Relaxed structures: Cu(111) on LiNbO3(11−20) (lithium niobate structure)

The metal film is strained to fit the substrate, and the learned potential PET-MAD placed it. DFT then relaxed the substrate's upper half and the film's two nearest planes, with the rest of the film rigid.

The substrate's slab alone (16 Li, 16 Nb and 48 O atoms), relaxed in r2SCAN+rVV10:
80
Lattice="-7.495 0 0 -1.0302 -10.9092 0 0 0 28.5664" pbc="T T F"
O -5.663 -9.493 5.5
O -5.148 -4.038 5.5
O -2.151 -5.815 5.59
O -1.636 -0.36 5.59
O -7.847 -7.827 5.725
O -7.332 -2.372 5.725
Li -4.532 -10.804 6.216
Li -8.387 -10.443 6.167
Li -4.017 -5.349 6.216
Li -7.872 -4.988 6.167
Nb -6.047 -8.039 6.416
Nb -5.532 -2.584 6.416
O -4.104 -7.449 6.51
Nb -2.118 -7.36 6.498
O -3.589 -1.994 6.51
Nb -1.603 -1.905 6.498
O -6.34 -5.956 7.259
O -5.825 -0.501 7.259
O -1.911 -9.328 7.388
O -1.396 -3.874 7.388
O -6.449 -8.677 8.112
O -1.617 -6.659 8.132
O -5.934 -3.222 8.112
O -1.102 -1.205 8.132
O -4.396 -10.332 8.302
O -3.88 -4.878 8.302
Nb -6.409 -10.655 8.887
Nb -2.607 -10.237 8.903
Nb -5.894 -5.2 8.887
Nb -2.092 -4.782 8.903
Li -8.176 -8.136 9.07
Li -7.661 -2.682 9.07
Li -4.627 -8.245 9.195
Li -4.112 -2.791 9.195
O -8.117 -10.308 9.646
O -7.602 -4.854 9.646
O -2.762 -8.636 9.889
O -2.247 -3.182 9.889
O -5.348 -6.616 9.973
O -4.833 -1.161 9.973
O -5.629 -9.364 10.588
O -2.543 -5.906 10.607
O -5.114 -3.909 10.588
O -2.028 -0.452 10.607
O -7.833 -7.563 10.934
O -7.318 -2.108 10.934
Li -4.381 -5.53 11.334
Li -3.866 -0.075 11.334
Li -8.397 -10.852 11.469
Li -7.882 -5.397 11.469
Nb -2.34 -7.497 11.612
Nb -1.825 -2.042 11.612
Nb -6.125 -7.933 11.676
Nb -5.61 -2.478 11.676
O -4.129 -7.608 12.232
O -3.614 -2.153 12.232
O -1.87 -9.375 12.389
O -6.162 -5.942 12.44
O -1.355 -3.921 12.389
O -5.646 -0.487 12.44
O -1.671 -6.573 13.12
O -1.156 -1.119 13.12
O -6.595 -8.671 13.311
O -6.08 -3.216 13.311
O -4.343 -10.14 14.044
Nb -2.364 -10.063 14.03
O -3.828 -4.686 14.044
Nb -1.849 -4.609 14.03
Nb -6.292 -10.746 14.135
Nb -5.777 -5.292 14.135
Li -4.236 -8.049 14.345
Li -3.721 -2.595 14.345
Li -8.124 -7.625 14.378
Li -7.609 -2.171 14.378
O -8.113 -10.611 14.804
O -7.598 -5.157 14.804
O -2.354 -8.517 14.941
O -1.839 -3.063 14.941
O -5.357 -6.733 15.057
O -4.842 -1.278 15.057

The strained film alone (60 Cu atoms), relaxed in r2SCAN+rVV10:
60
Lattice="-7.495 0 0 -1.0302 -10.9092 0 0 0 28.5664" pbc="T T F"
Cu -8.214 -9.55 17.233
Cu -5.716 -9.55 17.233
Cu -3.218 -9.55 17.233
Cu -7.009 -7.368 17.233
Cu -4.511 -7.368 17.233
Cu -2.012 -7.368 17.233
Cu -5.804 -5.186 17.233
Cu -3.305 -5.186 17.233
Cu -0.807 -5.186 17.233
Cu -7.096 -3.004 17.233
Cu -4.598 -3.004 17.233
Cu -2.1 -3.004 17.233
Cu -5.891 -0.822 17.233
Cu -3.393 -0.822 17.233
Cu -0.894 -0.822 17.233
Cu -6.974 -8.819 19.284
Cu -4.476 -8.819 19.284
Cu -1.977 -8.819 19.284
Cu -5.769 -6.637 19.284
Cu -3.27 -6.637 19.284
Cu -0.772 -6.637 19.284
Cu -7.062 -4.456 19.284
Cu -4.563 -4.456 19.284
Cu -2.065 -4.456 19.284
Cu -5.856 -2.274 19.284
Cu -3.358 -2.274 19.284
Cu -0.86 -2.274 19.284
Cu -7.149 -0.092 19.284
Cu -4.651 -0.092 19.284
Cu -2.153 -0.092 19.284
Cu -6.94 -10.271 21.339
Cu -4.442 -10.271 21.339
Cu -1.943 -10.271 21.339
Cu -8.233 -8.089 21.339
Cu -5.734 -8.089 21.339
Cu -3.236 -8.089 21.339
Cu -7.027 -5.907 21.339
Cu -4.529 -5.907 21.339
Cu -2.031 -5.907 21.339
Cu -5.822 -3.725 21.339
Cu -3.324 -3.725 21.339
Cu -0.825 -3.725 21.339
Cu -7.115 -1.543 21.339
Cu -4.617 -1.543 21.339
Cu -2.118 -1.543 21.339
Cu -8.204 -9.543 23.395
Cu -5.705 -9.543 23.395
Cu -3.207 -9.543 23.395
Cu -6.998 -7.361 23.395
Cu -4.5 -7.361 23.395
Cu -2.001 -7.361 23.395
Cu -5.793 -5.18 23.395
Cu -3.294 -5.18 23.395
Cu -0.796 -5.18 23.395
Cu -7.086 -2.998 23.395
Cu -4.587 -2.998 23.395
Cu -2.089 -2.998 23.395
Cu -5.88 -0.816 23.395
Cu -3.382 -0.816 23.395
Cu -0.884 -0.816 23.395
